Relaxed crystal structures

Co6(P3O10)(P2O7)2 (P21/m), relaxed in r2SCAN+U:
{"group": "P2_1/m", "cell": {"a": 5.28, "b": 26.49, "c": 6.336, "beta": 106.97}, "sites": [["Co", "4f", 0.1408, 0.1855, 0.278], ["Co", "4f", 0.2176, 0.0545, 0.689], ["Co", "4f", 0.1805, 0.5977, 0.0882], ["P", "2e", 0.571, 0.25, 0.1031], ["P", "4f", 0.2766, 0.1691, 0.81], ["P", "4f", 0.312, 0.025, 0.2058], ["P", "4f", 0.3076, 0.6082, 0.6291], ["O", "2e", 0.3706, 0.25, 0.2328], ["O", "2e", 0.8622, 0.25, 0.2214], ["O", "4f", 0.0872, 0.1649, 0.9515], ["O", "4f", 0.1543, 0.1929, 0.5901], ["O", "4f", 0.1416, 0.0482, 0.9896], ["O", "4f", 0.182, 0.0295, 0.3872], ["O", "4f", 0.1299, 0.5958, 0.3968], ["O", "4f", 0.1398, 0.6263, 0.775], ["O", "4f", 0.4219, 0.1194, 0.8016], ["O", "4f", 0.4, 0.5286, 0.1731], ["O", "4f", 0.4114, 0.5542, 0.7309], ["O", "4f", 0.4649, 0.1417, 0.3677], ["O", "4f", 0.5217, 0.2033, 0.9447]]}
